Relaxed structures: Ag(001) on SiO2(111) (α-cristobalite structure)

The metal film is strained to fit the substrate, and the learned potential PET-MAD placed it. DFT then relaxed the substrate's upper half and the film's two nearest planes, with the rest of the film rigid.

The strained film alone (24 Ag atoms), relaxed in r2SCAN+rVV10:
24
Lattice="6.9253 0 0 -3.4627 7.5825 0 0 0 30.7839" pbc="T T F"
Ag 5.097 0.133 19.279
Ag 1.142 1.408 19.278
Ag 3.963 2.667 19.273
Ag -0.002 3.955 19.288
Ag 2.774 5.18 19.303
Ag -1.166 6.489 19.295
Ag 3.14 0.791 21.216
Ag -0.914 2.045 21.171
Ag 1.969 3.301 21.21
Ag -2.072 4.571 21.173
Ag 0.811 5.836 21.211
Ag -3.231 7.094 21.179
Ag 5.145 0.15 23.145
Ag 1.105 1.414 23.145
Ag 3.991 2.678 23.145
Ag -0.049 3.942 23.145
Ag 2.836 5.205 23.145
Ag -1.203 6.469 23.145
Ag 3.125 0.782 25.183
Ag -0.915 2.046 25.183
Ag 1.971 3.31 25.183
Ag -2.069 4.574 25.183
Ag 0.816 5.837 25.183
Ag -3.223 7.101 25.183

The substrate's slab alone (32 O and 16 Si atoms), relaxed in r2SCAN+rVV10:
48
Lattice="6.9253 0 0 -3.4627 7.5825 0 0 0 30.7839" pbc="T T F"
O 4.514 3.784 5.529
O -0.775 6.009 5.5
Si -2.127 5.378 5.773
O 5.914 1.303 6.311
O 3.511 6.261 6.253
Si 4.87 2.553 6.587
O 3.436 1.875 6.882
Si 6.654 0.058 7.12
O 1.179 0.565 7.672
O 1.288 3.142 7.768
O -1.386 3.483 7.755
Si 2.195 1.812 7.914
O 2.214 7.22 8.347
Si 0.019 3.789 8.517
O 0.3 5.366 8.651
O 2.909 1.812 9.361
Si 1.39 6.3 9.413
O -0.203 3.077 9.959
O 2.387 5.367 10.265
O 0.516 7.231 10.412
Si 3.456 1.141 10.718
O 4.715 4.555 10.861
Si -1.303 3.244 11.119
O 4.715 1.932 11.377
Si 3.463 5.339 11.508
O 2.287 1.164 11.8
O -2.889 6.788 11.879
O -0.466 3.417 12.506
Si 1.492 0.171 12.78
O 2.614 4.766 12.754
O 0.463 1.091 13.596
O -0.937 6.953 13.717
Si 0.001 2.612 13.821
Si 2.068 4.79 14.292
O 1.197 3.441 14.521
O 5.65 2.414 14.792
O 1.221 6.073 14.797
O 3.479 4.674 15.104
Si -0.298 6.8 15.224
O 3.947 0.614 15.828
O -0.936 5.356 15.923
O 1.664 0.118 15.954
Si 5.033 1.751 16.117
Si 4.554 4.687 16.299
Si -3.082 7.342 16.724
O 4.636 3.155 16.928
O 6.205 0.872 16.973
O 3.793 5.852 17.315

The strained film alone (24 Ag atoms), relaxed in r2SCAN+rVV10:
24
Lattice="6.9253 0 0 -3.4627 7.5825 0 0 0 30.7839" pbc="T T F"
Ag 3.783 0.042 19.739
Ag -0.257 1.306 19.739
Ag 2.629 2.57 19.739
Ag -1.411 3.834 19.739
Ag 1.474 5.097 19.739
Ag -2.565 6.361 19.739
Ag 1.764 0.675 21.642
Ag 4.649 1.939 21.642
Ag 0.609 3.202 21.642
Ag 3.495 4.466 21.642
Ag -0.545 5.73 21.642
Ag 2.341 6.994 21.642
Ag 3.786 0.046 23.587
Ag -0.254 1.309 23.587
Ag 2.632 2.573 23.587
Ag -1.408 3.837 23.587
Ag 1.478 5.101 23.587
Ag -2.562 6.364 23.587
Ag 1.766 0.678 25.625
Ag 4.652 1.941 25.625
Ag 0.612 3.205 25.625
Ag 3.498 4.469 25.625
Ag -0.542 5.732 25.625
Ag 2.343 6.996 25.625
